Relaxed point defects in La6Ce3N10 (C2/m)

Each is one defect in a periodic cell, named by the atoms that it adds and removes. Nearby atoms may have rearranged, and its site needn't be the most stable one. Unless it was free, the lattice is the bulk crystal's, which may come from another functional.

One interstitial He atom (Ce3HeLa6N10), relaxed in r2SCAN with the lattice free:
20
Lattice="2.0682 -0.0004 -6.04 -8.4534 0.0004 6.0393 0.9434 9.176 -12.0804" pbc="T T T"
La 1.922 7.465 -15.143
La 0.89 5.681 -12.122
La -2.302 7.455 -12.125
N 1.986 3.736 -10.589
N -1.208 5.608 -10.587
N -4.257 7.139 -10.392
Ce -0.145 3.767 -9.102
Ce -3.337 5.578 -9.103
N 0.777 2.208 -7.812
N -2.417 7.138 -7.813
N -5.462 5.61 -7.611
He 2.011 0.083 -6.086
N -3.131 2.206 -4.352
N -0.442 0.084 -4.343
Ce -2.215 0.085 -3.067
N -3.98 0.085 -1.779
N -4.336 3.737 -1.573
La -3.245 1.891 -0.044
La -6.439 3.665 -0.043
La -7.475 1.88 2.977
